Relaxed structures: Fm-3m BaF2(111) on P21/c LaVO4(001)

6 cells of BaF2(111) on 2 of LaVO4(001), with [1-21] along [010]; the film is strained by +2.7% and −3.7% in the plane and +0.6% along its normal. The learned potential PET-MAD placed the film on the substrate, for up to three pairs of terminations. DFT then relaxed up to 6 Å on each side of the interface, with the rest of the substrate held and the rest of the film rigid, and the same atoms of each slab alone.

The interface (36 Ba, 72 F, 24 La, 96 O and 24 V atoms), relaxed in r2SCAN+rVV10:
252
Lattice="0 7.2579 0 -13.4141 0 0 0 0 53.76" pbc="T T F"
O -9.615 4.621 6.526
O -2.908 4.621 6.526
O -10.059 1.456 7.118
O -3.353 1.456 7.118
O -11.97 6.176 7.196
O -5.263 6.176 7.196
V -10.929 4.872 7.562
V -4.222 4.872 7.562
O -12.114 3.582 7.749
O -5.407 3.582 7.749
La -7.655 4.83 7.937
La -0.949 4.83 7.937
O -7.776 7.222 7.976
O -1.069 7.222 7.976
La -12.22 1.166 8.286
V -8.955 1.186 8.32
La -5.513 1.166 8.286
V -2.248 1.186 8.32
O -7.934 2.527 8.717
O -1.227 2.527 8.717
O -9.994 5.187 8.98
O -3.287 5.187 8.98
O -9.979 0.877 9.662
O -3.272 0.877 9.662
O -12.345 6.583 9.941
O -5.638 6.583 9.941
O -12.535 2.116 10.521
O -5.827 2.116 10.521
O -7.681 4.795 10.468
O -0.974 4.795 10.468
V -6.739 6.089 11.116
V -0.032 6.089 11.116
La -10.132 6.136 11.21
La -3.425 6.136 11.21
O -7.886 0.034 11.531
O -1.179 0.034 11.531
O -10.279 3.654 11.451
O -3.572 3.654 11.451
La -8.073 2.502 11.609
La -1.366 2.502 11.609
V -11.45 2.448 11.794
V -4.743 2.448 11.794
O -12.362 5.652 12.336
O -5.655 5.652 12.336
O -10.515 1.128 12.36
O -3.808 1.128 12.36
O -12.544 2.857 13.02
O -5.837 2.857 13.02
O -8.12 4.401 13.24
O -1.413 4.401 13.24
O -8.302 1.606 13.924
O -1.595 1.606 13.924
O -10.15 6.13 13.9
O -3.442 6.13 13.9
V -9.198 4.827 14.482
V -2.491 4.827 14.482
La -12.588 4.766 14.643
La -5.881 4.766 14.643
O -12.753 7.24 14.785
O -6.046 7.24 14.785
O -10.358 3.611 14.863
O -3.652 3.611 14.863
La -10.524 1.137 15.006
La -3.817 1.137 15.006
V -7.207 1.198 15.167
V -0.5 1.198 15.167
O -12.962 2.501 15.749
O -6.255 2.501 15.749
O -8.102 5.235 15.725
O -1.395 5.235 15.725
O -8.284 0.772 16.409
O -1.577 0.772 16.409
O -10.567 6.486 16.629
O -3.86 6.486 16.629
O -10.749 2.023 17.313
O -4.042 2.023 17.313
O -12.597 4.757 17.289
O -5.89 4.757 17.289
V -11.645 6.06 17.871
V -4.938 6.06 17.871
La -8.328 6.121 18.032
La -1.621 6.121 18.032
O -8.493 3.647 18.175
O -1.786 3.647 18.175
O -12.806 0.018 18.253
O -6.099 0.018 18.253
La -12.971 2.492 18.396
La -6.264 2.492 18.396
V -9.654 2.431 18.556
V -2.947 2.431 18.556
O -8.702 1.128 19.138
O -1.995 1.128 19.138
O -10.55 5.652 19.114
O -3.842 5.652 19.114
O -10.732 2.857 19.799
O -4.025 2.857 19.799
O -13.014 4.401 20.018
O -6.307 4.401 20.018
O -13.197 1.606 20.703
O -6.49 1.606 20.703
O -8.337 6.13 20.679
O -1.63 6.13 20.679
V -7.38 4.821 21.249
V -0.652 4.844 21.268
La -10.733 4.83 21.407
La -4.041 4.789 21.439
O -10.907 0.044 21.551
O -4.211 0.019 21.58
O -8.538 3.613 21.622
O -1.805 3.63 21.658
La -8.681 1.11 21.792
La -1.994 1.138 21.82
V -5.4 1.214 21.944
V -12.069 1.26 21.916
O -11.185 2.626 22.445
O -4.517 2.554 22.538
O -6.286 5.23 22.485
O -12.96 5.262 22.505
O -6.499 0.737 23.136
O -13.03 0.857 23.246
O -8.874 6.348 23.511
O -2 6.568 23.535
O -9.078 1.968 24.003
O -2.283 2.07 24.063
O -4.057 4.867 24.07
O -10.91 4.764 24.524
La -6.523 6.056 24.754
V -3.135 6.177 24.754
O -6.857 3.552 24.908
La -13.247 6.076 24.895
V -9.843 6.071 24.891
La -11.339 2.414 24.975
O -4.275 0.174 25.089
La -4.582 2.666 25.134
O -0.179 3.639 25.106
O -10.984 0.049 25.255
V -8.011 2.314 25.3
V -1.29 2.361 25.403
O -7.142 0.933 25.795
O -0.313 1.048 25.91
O -2.135 5.799 26.056
O -8.751 5.786 26.157
F -5.165 5.057 26.445
O -9.092 2.712 26.524
O -2.47 2.721 26.588
F -11.739 2.76 27.176
F -12.614 5.739 27.214
F -5.335 2.24 27.358
Ba -7.968 0.656 28.444
Ba -1.2 4.307 28.508
Ba -10.191 4.508 28.497
Ba -12.679 0.832 28.605
Ba -3.391 0.934 28.557
Ba -5.977 4.387 28.756
F -10.381 7.121 29.142
F -5.585 6.972 29.191
F -8.123 2.995 29.33
F -1.413 6.666 29.265
F -3.642 3.522 29.368
F -12.355 3.517 29.518
F -8.067 5.646 29.529
F -1.311 2.006 29.615
F -3.607 0.831 31.125
F -7.972 0.87 31.127
F -10.263 4.472 31.143
F -12.424 0.785 31.167
F -1.29 4.537 31.174
F -5.747 4.445 31.284
Ba -10.19 6.919 32.011
Ba -1.308 6.967 32.028
Ba -12.505 3.299 32.072
Ba -8.043 3.319 32.053
Ba -3.47 3.303 32.051
Ba -5.799 6.937 32.053
F -10.238 2.138 32.958
F -5.767 2.138 32.958
F -1.296 2.138 32.958
F -12.474 5.767 32.958
F -8.003 5.767 32.958
F -3.531 5.767 32.958
F -12.474 3.273 34.727
F -8.003 3.273 34.727
F -3.531 3.273 34.727
F -10.238 6.902 34.727
F -5.767 6.902 34.727
F -1.296 6.902 34.727
Ba -10.238 2.101 35.63
Ba -5.767 2.101 35.63
Ba -1.296 2.101 35.63
Ba -12.474 5.73 35.63
Ba -8.003 5.73 35.63
Ba -3.531 5.73 35.63
F -12.474 0.928 36.532
F -8.003 0.928 36.532
F -3.531 0.928 36.532
F -10.238 4.558 36.532
F -5.767 4.558 36.532
F -1.296 4.558 36.532
F -10.238 2.064 38.302
F -5.767 2.064 38.302
F -1.296 2.064 38.302
F -12.474 5.692 38.302
F -8.003 5.692 38.302
F -3.531 5.692 38.302
Ba -12.474 0.891 39.205
Ba -8.003 0.891 39.205
Ba -3.531 0.891 39.205
Ba -10.238 4.52 39.205
Ba -5.767 4.52 39.205
Ba -1.296 4.52 39.205
F -12.474 3.348 40.107
F -8.003 3.348 40.107
F -3.531 3.348 40.107
F -10.238 6.977 40.107
F -5.767 6.977 40.107
F -1.296 6.977 40.107
F -12.474 0.854 41.877
F -8.003 0.854 41.877
F -3.531 0.854 41.877
F -10.238 4.483 41.877
F -5.767 4.483 41.877
F -1.296 4.483 41.877
Ba -12.479 3.319 42.792
Ba -8.007 3.319 42.792
Ba -3.536 3.319 42.792
Ba -10.243 6.948 42.792
Ba -5.772 6.948 42.792
Ba -1.3 6.948 42.792
F -10.238 2.154 43.718
F -5.766 2.154 43.718
F -1.295 2.154 43.718
F -12.473 5.783 43.718
F -8.002 5.783 43.718
F -3.531 5.783 43.718
F -12.475 3.286 45.44
F -8.004 3.286 45.44
F -3.533 3.286 45.44
F -10.239 6.915 45.44
F -5.768 6.915 45.44
F -1.297 6.915 45.44
Ba -10.242 2.111 46.366
Ba -5.771 2.111 46.366
Ba -1.299 2.111 46.366
Ba -12.477 5.74 46.366
Ba -8.006 5.74 46.366
Ba -3.535 5.74 46.366
F -12.474 0.933 47.211
F -8.003 0.933 47.211
F -3.531 0.933 47.211
F -10.238 4.562 47.211
F -5.767 4.562 47.211
F -1.296 4.562 47.211

The strained slab of Fm-3m BaF2(111) alone (36 Ba and 72 F atoms), relaxed in r2SCAN+rVV10:
108
Lattice="0 7.2579 0 -13.4141 0 0 0 0 33.6" pbc="T T F"
F -10.237 2.057 7.008
F -5.764 2.058 7.007
F -1.292 2.056 7.009
F -12.473 5.687 7.012
F -8 5.684 7.008
F -3.529 5.686 7.006
Ba -5.766 4.505 7.85
Ba -12.473 0.876 7.851
Ba -8.004 0.875 7.85
Ba -3.532 0.877 7.851
Ba -10.238 4.504 7.854
Ba -1.296 4.505 7.852
F -12.47 3.332 8.782
F -7.999 3.331 8.778
F -3.53 3.334 8.779
F -10.236 6.961 8.778
F -5.764 6.962 8.776
F -1.295 6.961 8.779
F -12.47 0.844 10.498
F -8.001 0.843 10.498
F -3.53 0.844 10.498
F -10.235 4.473 10.5
F -5.764 4.472 10.499
F -1.293 4.473 10.5
Ba -12.473 3.303 11.424
Ba -8.001 3.304 11.425
Ba -3.53 3.305 11.425
Ba -10.236 6.934 11.425
Ba -5.766 6.933 11.423
Ba -1.294 6.932 11.425
F -10.234 2.142 12.34
F -5.763 2.142 12.34
F -1.291 2.142 12.34
F -12.47 5.771 12.34
F -7.998 5.771 12.34
F -3.527 5.771 12.34
F -12.47 3.277 14.11
F -7.998 3.277 14.11
F -3.527 3.277 14.11
F -10.234 6.906 14.11
F -5.763 6.906 14.11
F -1.291 6.906 14.11
Ba -10.234 2.105 15.012
Ba -5.762 2.105 15.012
Ba -1.291 2.105 15.012
Ba -12.47 5.734 15.012
Ba -7.998 5.734 15.012
Ba -3.527 5.734 15.012
F -12.47 0.932 15.915
F -7.998 0.932 15.915
F -3.527 0.932 15.915
F -10.234 4.561 15.915
F -5.763 4.561 15.915
F -1.291 4.561 15.915
F -10.234 2.067 17.684
F -5.763 2.067 17.684
F -1.291 2.067 17.684
F -12.47 5.696 17.684
F -7.998 5.696 17.684
F -3.527 5.696 17.684
Ba -12.47 0.895 18.587
Ba -7.998 0.895 18.587
Ba -3.527 0.895 18.587
Ba -10.234 4.524 18.587
Ba -5.762 4.524 18.587
Ba -1.291 4.524 18.587
F -12.47 3.352 19.49
F -7.998 3.352 19.49
F -3.527 3.352 19.49
F -10.234 6.981 19.49
F -5.763 6.981 19.49
F -1.291 6.981 19.49
F -12.47 0.858 21.259
F -7.998 0.858 21.259
F -3.527 0.858 21.259
F -10.234 4.487 21.259
F -5.763 4.487 21.259
F -1.291 4.487 21.259
Ba -12.474 3.323 22.174
Ba -8.003 3.323 22.174
Ba -3.532 3.323 22.174
Ba -10.239 6.952 22.174
Ba -5.767 6.952 22.174
Ba -1.296 6.952 22.174
F -10.233 2.158 23.101
F -5.762 2.158 23.101
F -1.291 2.158 23.101
F -12.469 5.787 23.101
F -7.998 5.787 23.101
F -3.526 5.787 23.101
F -12.471 3.29 24.822
F -7.999 3.29 24.822
F -3.528 3.29 24.822
F -10.235 6.919 24.822
F -5.764 6.919 24.822
F -1.292 6.919 24.822
Ba -10.237 2.115 25.748
Ba -5.766 2.115 25.748
Ba -1.295 2.115 25.748
Ba -12.473 5.744 25.748
Ba -8.002 5.744 25.748
Ba -3.53 5.744 25.748
F -12.469 0.937 26.593
F -7.998 0.937 26.593
F -3.527 0.937 26.593
F -10.234 4.566 26.593
F -5.762 4.566 26.593
F -1.291 4.566 26.593
